Relaxed crystal structures

MgB7 (Imma), relaxed in r2SCAN:
{"group": "Imma", "cell": {"a": 5.957, "b": 10.437, "c": 8.1}, "sites": [["Mg", "4c", 0.25, 0.25, 0.25], ["Mg", "4e", 0, 0.25, 0.6347], ["B", "8h", 0, 0.1662, 0.9755], ["B", "8h", 0, 0.1411, 0.3843], ["B", "8h", 0, 0.0825, 0.1761], ["B", "16j", 0.1557, 0.0637, 0.8368], ["B", "16j", 0.2468, 0.078, 0.0447]]}

MgB12C2 (Imma), relaxed in r2SCAN:
{"group": "Imma", "cell": {"a": 5.603, "b": 9.802, "c": 7.916}, "sites": [["Mg", "4e", 0, 0.25, 0.6379], ["B", "8h", 0, 0.1671, 0.9794], ["C", "8h", 0, 0.1619, 0.371], ["B", "8h", 0, 0.0936, 0.1814], ["B", "16j", 0.1615, 0.0641, 0.8396], ["B", "16j", 0.2604, 0.085, 0.052]]}

ErWB4 (Pbam), relaxed in r2SCAN:
{"group": "Pbam", "cell": {"a": 5.998, "b": 11.586, "c": 3.599}, "sites": [["Er", "4g", 0.1277, 0.1492, 0], ["W", "4g", 0.1306, 0.4158, 0], ["B", "4h", 0.0233, 0.6938, 0.5], ["B", "4h", 0.1142, 0.5477, 0.5], ["B", "4h", 0.1331, 0.9682, 0.5], ["B", "4h", 0.2124, 0.8135, 0.5]]}

Rb4B9S9 (P-1), relaxed in r2SCAN:
{"group": "P-1", "cell": {"a": 10.089, "b": 10.194, "c": 10.687, "alpha": 91.57, "beta": 104.69, "gamma": 109.38}, "sites": [["Rb", "2i", 0.1144, 0.376, 0.1305], ["Rb", "2i", 0.1446, 0.007, 0.3728], ["Rb", "2i", 0.253, 0.6226, 0.4716], ["Rb", "2i", 0.3188, 0.3808, 0.7529], ["B", "2i", 0.135, 0.8179, 0.6862], ["B", "2i", 0.1675, 0.763, 0.1444], ["B", "2i", 0.3315, 0.9667, 0.0179], ["B", "2i", 0.368, 0.8558, 0.9122], ["B", "2i", 0.373, 0.0245, 0.8721], ["B", "2i", 0.4253, 0.2609, 0.2532], ["B", "2i", 0.438, 0.8636, 0.0839], ["B", "2i", 0.4503, 0.1416, 0.0211], ["B", "2i", 0.4902, 0.041, 0.1489], ["S", "2i", 0.0171, 0.2604, 0.4508], ["S", "2i", 0.0231, 0.6593, 0.2033], ["S", "2i", 0.1514, 0.9105, 0.0534], ["S", "2i", 0.2152, 0.7121, 0.7982], ["S", "2i", 0.2209, 0.0121, 0.7246], ["S", "2i", 0.3394, 0.7246, 0.1707], ["S", "2i", 0.4038, 0.3754, 0.3661], ["S", "2i", 0.4057, 0.2915, 0.0794], ["S", "2i", 0.4738, 0.1076, 0.3053]]}
